Relaxed point defects in Cu2GeS3 (Imm2)

Each is one defect in a periodic cell, named by the atoms that it adds and removes. Nearby atoms may have rearranged, and its site needn't be the most stable one. Unless it was free, the lattice is the bulk crystal's, which may come from another functional.

Ga in place of one Ge atom (Cu48GaGe23S72, charge -1), relaxed in r2SCAN:
144
Lattice="0 11.1027 10.551 0 11.1027 -10.551 -11.249 0 10.551" pbc="T T T"
Ga 0.001 11.107 -10.376
S -1.875 11.106 -6.562
Cu 0.001 7.401 -5.284
Cu -0.003 14.804 -5.285
Ge -3.741 11.102 -5.121
Ge 0 11.101 -5.126
S 0 5.553 -3.91
S -3.754 9.24 -3.925
S -0.002 9.241 -3.929
S -3.749 12.969 -3.927
S -0.001 16.654 -3.91
Cu -5.631 9.254 -2.636
Cu -1.878 9.254 -2.645
Cu -5.625 12.951 -2.637
Cu -1.872 12.953 -2.646
Ge -1.875 5.55 -2.478
Ge -1.875 16.653 -2.478
S -1.868 3.69 -1.285
S -5.625 7.418 -1.281
S -1.873 7.42 -1.288
S -9.349 11.103 -1.273
S -5.625 11.105 -1.27
S -1.875 11.106 -1.277
S -5.63 14.788 -1.28
S -1.876 14.788 -1.288
S -1.866 18.518 -1.285
Cu -3.743 3.693 -0.001
Cu -0.003 3.707 0.009
Cu -7.506 7.408 0
Cu -3.748 7.403 -0.001
Cu -3.752 14.802 -0.002
Cu -0.002 14.798 -0.005
Ge -7.534 11.103 0.141
Ge -3.756 11.101 0.154
Ge -0.001 11.101 0.156
S -3.746 5.552 1.362
S 0.001 5.567 1.372
S -7.507 9.247 1.351
S -3.751 9.242 1.352
S -0.002 9.243 1.353
S -7.5 12.962 1.352
S -3.746 12.965 1.35
S 0 16.643 1.368
S -3.746 16.655 1.362
S -0.001 20.324 1.351
Cu -1.859 1.852 2.634
Cu -9.391 9.252 2.637
Cu -5.634 9.257 2.629
Cu -1.879 9.257 2.638
Cu -5.628 12.947 2.63
Cu -1.875 12.949 2.637
Cu -9.384 12.952 2.637
Cu -1.863 20.353 2.633
Ge -5.624 5.55 2.789
Ge -1.873 5.552 2.802
Ge -1.873 16.647 2.802
Ge -5.624 16.653 2.79
S -5.628 3.688 3.981
S -1.883 3.694 3.996
S -9.365 7.409 3.995
S -5.619 7.417 3.98
S -1.871 7.421 3.992
S -9.374 11.105 3.989
S -5.629 11.104 3.999
S -1.875 11.105 4.008
S -9.369 14.795 3.997
S -5.624 14.79 3.98
S -1.876 14.783 3.994
S -5.625 18.52 3.98
S -1.879 18.512 3.994
Cu -7.499 3.703 5.27
Cu -3.76 3.703 5.272
Cu -7.489 7.398 5.273
Cu -3.751 7.398 5.271
Cu 0 7.408 5.282
Cu -7.493 14.805 5.273
Cu -3.755 14.806 5.27
Cu -0.002 14.798 5.28
Cu -7.496 18.501 5.271
Cu -3.757 18.502 5.274
Ge -7.508 11.102 5.429
Ge -3.754 11.102 5.435
Ge -0.001 11.102 5.447
S -7.492 1.87 6.622
S -7.492 5.552 6.642
S -3.758 5.553 6.643
S -7.5 9.24 6.625
S -3.757 9.236 6.621
S -0.003 9.241 6.642
S -11.246 12.968 6.62
S -7.495 12.968 6.625
S -3.752 12.972 6.621
S -7.491 16.656 6.642
S -3.757 16.655 6.643
S -7.497 20.339 6.622
Cu -9.366 1.851 7.918
Cu -1.888 9.25 7.917
Cu -9.379 9.254 7.906
Cu -5.627 9.254 7.914
Cu -9.374 12.952 7.905
Cu -5.621 12.951 7.914
Cu -1.881 12.955 7.917
Cu -9.371 20.352 7.917
Ge -9.373 5.548 8.073
Ge -5.626 5.549 8.079
Ge -9.373 16.653 8.071
Ge -5.625 16.652 8.079
S -9.384 3.689 9.267
S -9.37 7.419 9.262
S -5.619 7.418 9.269
S -9.375 11.105 9.275
S -5.623 11.105 9.281
S -1.901 11.103 9.279
S -9.376 14.788 9.263
S -5.622 14.789 9.271
S -9.377 18.517 9.265
Cu -11.247 7.406 10.547
Cu -7.503 14.802 10.549
Cu -7.511 3.694 10.551
Cu -7.498 7.402 10.551
Cu -3.74 7.41 10.552
Cu -11.247 18.504 10.557
Ge -7.492 11.101 10.705
Ge -3.715 11.104 10.695
S -11.245 1.89 11.906
S -7.503 5.553 11.915
S -7.502 9.242 11.903
S -3.746 9.247 11.902
S -11.247 12.965 11.903
S -7.498 12.965 11.901
S -3.743 12.964 11.904
S -7.504 16.655 11.915
Cu -9.377 9.257 13.19
Cu -5.622 9.258 13.181
Cu -9.373 12.948 13.188
Cu -5.619 12.947 13.181
Ge -9.375 5.551 13.356
Ge -9.377 16.647 13.354
S -9.373 7.422 14.544
S -9.375 14.783 14.545
S -9.374 11.106 14.561
S -5.62 11.105 14.551
Ge -7.493 11.103 15.988
S -11.247 12.968 17.192
